Relaxed surfaces of CdGeAs2 (I-42d)

Miller indices refer to the conventional cell with roughly a = 5.9 Å, c = 11.2 Å. A slab's termination, or an adsorbate's site, needn't be the most stable one. Unless it was free, the lattice is the bulk crystal's, which may come from another functional.

A (001) slab (24 As, 12 Cd and 12 Ge atoms), relaxed in r2SCAN+rVV10:
48
Lattice="5.9574 0 0 0 11.9149 0 0 0 31.2343" pbc="T T F"
As 4.013 2.317 7.029
As 1.966 3.772 7.053
Ge 5.954 3.039 8.508
Cd 3.3 0.51 8.737
Cd 2.588 5.613 8.765
Ge 5.137 8.293 8.903
As 4.759 10.495 9.8
As 1.236 1.511 10.004
As 4.727 4.578 9.993
As 1.263 7.526 10.013
Cd 3.038 3 11.321
Cd 3.077 8.986 11.291
Ge 0.056 11.875 11.42
Ge 0.085 5.963 11.475
As 4.499 1.307 12.777
As 1.563 4.605 12.839
As 4.501 7.303 12.8
As 1.568 10.547 12.798
Ge 3.02 0.002 14.212
Cd 0.029 2.954 14.193
Ge 3.039 5.958 14.222
Cd 0.047 8.928 14.217
As 1.69 1.489 15.617
As 4.362 4.458 15.619
As 1.71 7.447 15.617
As 4.362 10.436 15.615
Cd 0.029 0.025 17.041
Ge 3.02 2.977 17.023
Cd 0.047 5.966 17.018
Ge 3.039 8.936 17.012
As 1.568 4.346 18.437
As 4.501 7.591 18.434
As 1.563 10.289 18.396
As 4.499 1.672 18.457
Ge 0.056 3.018 19.814
Ge 0.085 8.931 19.759
Cd 3.077 5.907 19.943
Cd 3.038 11.893 19.913
As 1.236 1.467 21.23
As 1.263 7.367 21.221
As 4.727 10.315 21.241
As 4.759 4.398 21.434
Ge 5.137 6.6 22.331
Cd 3.3 2.469 22.498
Cd 2.588 9.28 22.47
Ge 5.954 11.855 22.727
As 4.013 0.662 24.206
As 1.966 11.122 24.181

A (102) slab (20 As, 10 Cd and 10 Ge atoms), relaxed in r2SCAN+rVV10:
40
Lattice="5.9574 0 0 0 16.3773 0 0 0 22.7864" pbc="T T F"
As 4.445 2.293 6.843
As 4.09 14.259 7.009
As 4.707 6.095 7.108
As 4.374 9.911 7.318
Cd 5.505 16.368 7.611
Cd 5.605 12.261 7.676
Ge 5.635 3.999 7.844
Ge 5.735 8.057 7.99
Cd 3.228 1.881 9.229
Ge 3.14 14.212 9.2
Cd 3.128 5.925 9.302
As 1.737 12.181 9.275
As 1.619 16.141 9.278
As 1.459 3.901 9.449
As 1.666 8.12 9.384
Ge 3.051 10.147 9.361
As 4.544 14.293 11.247
Cd 0.05 12.11 11.293
Ge 0.177 16.167 11.254
As 4.76 1.807 11.393
As 4.398 9.996 11.393
Ge 0.177 3.825 11.532
As 4.544 5.699 11.539
Cd 0.05 7.881 11.493
As 1.459 16.091 13.338
Ge 3.051 9.845 13.425
As 1.666 11.872 13.403
As 1.619 3.85 13.509
As 1.737 7.811 13.511
Cd 3.128 14.067 13.485
Cd 3.228 1.734 13.558
Ge 3.14 5.78 13.586
Ge 5.735 11.935 14.796
Ge 5.635 15.992 14.942
Cd 5.605 7.731 15.11
Cd 5.505 3.624 15.175
As 4.374 10.081 15.469
As 4.707 13.897 15.679
As 4.09 5.733 15.777
As 4.445 1.321 15.943

A (323) slab (28 As, 14 Cd and 14 Ge atoms), relaxed in r2SCAN+rVV10 with the first 21 atoms held:
56
Lattice="10.9677 0 0 -4.1376 12.0259 0 0 0 24.6874" pbc="T T F"
As 6.428 4.672 10.634
Cd 5.484 2.213 10.695
As 2.654 5.914 10.798
Cd 1.618 3.508 11.073
As -1.395 7.062 11.133
Ge 8.72 4.802 11.45
As 5.615 8.409 11.725
Ge 4.854 6.097 11.828
As 1.932 9.85 12.146
Cd 0.988 7.391 12.206
As -1.842 11.092 12.31
As 9.214 0.214 12.645
Cd -2.878 8.686 12.584
Ge 4.224 9.98 12.962
As 5.257 1.561 13.237
Ge 0.358 11.275 13.34
Cd 0.63 0.543 13.718
As 1.574 3.002 13.658
As 8.768 4.244 13.821
Cd 7.732 1.838 14.096
As 4.719 5.392 14.156
As 4.335 5.121 7.184
As 8.276 7.55 7.185
As 0.932 6.954 7.479
Ge 4.413 2.728 7.605
Cd 6.67 5.848 8.26
Cd -0.021 4.772 8.396
Cd 6.794 9.314 8.374
Ge 3.15 6.718 8.631
As -0.263 10.255 8.623
Ge -0.948 7.928 8.824
As -3.94 11.897 8.814
As 7.223 0.968 9.058
As 4.399 8.801 9.411
As 3.107 2.025 9.539
Cd 2.212 10.618 9.63
Ge -1.738 11.716 9.901
Ge 9.324 0.776 10.211
As -0.883 3.192 10.221
Ge 3.761 3.122 14.582
Ge 0.07 4.473 14.839
Cd 7.171 6.004 14.845
As 0.578 6.861 14.791
Cd 3.083 7.158 15.152
As 8.019 8.391 15.216
As 4.288 9.454 15.345
As 0.341 10.609 15.705
Cd 2.855 11.48 16.21
Ge -0.708 8.367 16.321
As -3.714 11.701 16.269
Cd 2.905 0.482 16.547
Ge 6.352 9.435 16.718
Ge 10.099 1.559 16.754
As 7.781 1.851 16.852
As 3.02 3.053 16.996
As 0.549 3.549 17.109

A (110) slab (12 As, 6 Cd and 6 Ge atoms), relaxed in r2SCAN+rVV10:
24
Lattice="7.022 0 0 -1.9677 6.7406 0 0 0 25.1502" pbc="T T F"
As -0.95 5.804 6.786
As 3.662 2.778 7.301
Cd 3.212 0.152 7.741
Ge 5.864 3.717 7.786
Cd -1.85 6.565 9.201
As 0.259 2.495 9.281
Ge 2.569 3.309 9.41
As 2.688 5.742 9.613
As 3.638 2.374 11.411
Cd -0.931 3.312 11.532
As -0.7 5.949 11.544
Ge 1.629 6.678 11.597
Cd 2.58 3.312 13.618
As 2.811 5.949 13.606
Ge -1.882 6.678 13.553
As 0.127 2.374 13.739
As -0.823 5.742 15.538
Ge -0.942 3.309 15.74
As 3.77 2.495 15.869
Cd 1.661 6.565 15.949
Cd 6.723 0.152 17.409
Ge 2.353 3.717 17.364
As 0.151 2.778 17.849
As 2.561 5.804 18.365

A (116) slab (24 As, 12 Cd and 12 Ge atoms), relaxed in r2SCAN+rVV10 with the first 16 atoms held:
48
Lattice="8.4251 0 0 0 13.8301 0 0 0 23.4124" pbc="T T F"
Ge 2.106 1.499 10.612
Cd 6.319 1.499 10.612
Ge 0 8.414 10.612
Cd 4.213 8.414 10.612
As 6.199 4.103 10.992
As 4.332 11.018 10.992
As 2.226 3.885 11.089
As 8.306 10.8 11.089
Cd 0 4.564 12.324
Ge 4.213 4.564 12.324
Cd 2.106 11.479 12.324
Ge 6.319 11.479 12.324
As 1.987 0.254 12.703
As 0.119 7.169 12.703
As 6.438 0.035 12.8
As 4.093 6.95 12.8
As 4.435 5.192 7.253
As 6.096 12.107 7.253
As 8.284 4.822 7.488
As 2.248 11.738 7.488
Ge 0.949 2.758 7.62
Ge 1.157 9.673 7.62
Cd 3.773 2.76 7.719
Cd 6.758 9.675 7.719
Ge 6.264 5.257 8.809
Cd 2.234 5.43 8.751
Ge 4.268 12.172 8.809
Cd 8.297 12.345 8.751
As 0.122 1.132 9.274
As 1.984 8.047 9.274
As 4.107 0.762 9.383
As 6.424 7.677 9.383
Ge 0.064 0.564 14.086
Cd 4.215 0.658 14.094
Ge 2.042 7.479 14.086
Cd 6.316 7.573 14.094
As 0.178 2.976 14.524
As 4.548 3.349 14.491
As 1.928 9.892 14.524
As 5.984 10.264 14.491
Ge 6.732 4.212 15.222
Ge 3.799 11.127 15.222
Cd 2.307 4.323 15.443
Cd 8.225 11.238 15.443
As 7.269 6.276 16.265
As 1.306 6.55 16.288
As 3.262 13.191 16.265
As 0.8 13.465 16.288

A (211) slab (16 As, 8 Cd and 8 Ge atoms), relaxed in r2SCAN+rVV10 with the first 13 atoms held:
32
Lattice="7.022 0 0 -0.5594 10.9534 0 0 0 24.2784" pbc="T T F"
As 4.147 9.977 10.18
Cd 5.479 5.412 10.43
As 3.02 6.232 10.902
Cd 4.495 1.491 11.079
As 2.036 2.403 11.329
Ge 2.952 8.523 11.727
As 0.636 9.259 11.904
Ge 1.968 4.602 12.375
As 6.674 5.246 12.772
Cd 0.984 0.681 13.023
As 5.547 1.501 13.494
Cd 6.463 7.713 13.671
As 4.004 8.625 13.921
Ge 4.559 4.121 7.417
As 2.145 3.763 7.454
As 0.581 0.125 8.095
Cd 2.37 10.268 8.429
As 6.217 7.178 8.497
Cd 1.442 5.964 8.734
Ge 0.961 2.402 9.103
As 5.608 2.988 9.288
Ge 6.47 9.232 9.705
Ge 5.496 3.687 14.46
As 3.148 4.66 14.565
Ge 4.01 10.863 14.945
Cd 2.311 7.16 15.261
As 2.324 0.649 15.385
Cd 1.527 3.112 15.862
Ge 0.204 10.087 16.244
As 0.056 7.77 16.38
As 6.141 2.967 16.804
As 5.857 0.463 17.008

A (323) slab (28 As, 14 Cd and 14 Ge atoms), relaxed in r2SCAN+rVV10 with the first 20 atoms held:
56
Lattice="10.9677 0 0 -4.1376 12.0259 0 0 0 24.6445" pbc="T T F"
As 1.394 9.255 10.377
Cd 0.358 6.848 10.652
As -2.655 10.402 10.712
Ge 7.46 8.142 11.03
As 4.355 11.749 11.304
Ge 3.594 9.437 11.408
As 4.81 1.164 11.725
Cd -0.272 10.731 11.786
As 1.036 2.407 11.889
Cd 0 0 12.163
As 7.954 3.554 12.224
Ge 7.102 1.294 12.541
As 3.997 4.901 12.816
Ge 3.236 2.589 12.919
As 0.314 6.342 13.237
Cd -0.63 3.883 13.297
As 7.508 7.585 13.4
Cd 6.472 5.178 13.675
As 3.459 8.732 13.736
Ge 2.606 6.472 14.053
As -0.799 10.254 7.034
As 6.446 11.273 6.995
As 6.536 0.309 7.542
Cd -1.524 8.035 8.015
As 2.381 1.639 8.229
Cd 5.606 9.346 8.313
Ge 1.175 10.604 8.396
Ge -2.556 11.395 8.414
As 9.723 3.022 8.496
As 5.975 4.177 8.507
Cd 8.931 0.508 8.736
As 1.763 5.349 9.038
Cd 4.906 1.846 9.087
Ge 0.986 3.146 9.534
Ge 7.972 4.08 9.801
As -2.17 6.465 9.895
Cd 4.162 5.22 10.103
As 5.101 7.844 10.294
Ge -1.282 7.828 14.422
As -0.73 10.196 14.389
Cd 5.888 9.181 14.742
Cd 1.789 10.425 14.747
As 6.683 11.673 14.795
As 7.336 0.619 14.898
As 2.839 1.845 15.258
Cd 5.323 1.924 15.67
As -0.755 3.283 15.95
Ge -2.121 11.594 15.954
Cd 1.8 4.043 16.245
Ge 9.35 0.862 16.355
As 6.321 4.29 16.353
Ge 8.583 4.898 16.44
As 2.778 6.467 16.538
Ge 5.214 6.35 16.644
As -2.022 7.231 16.838
As 6.666 8.121 17.171
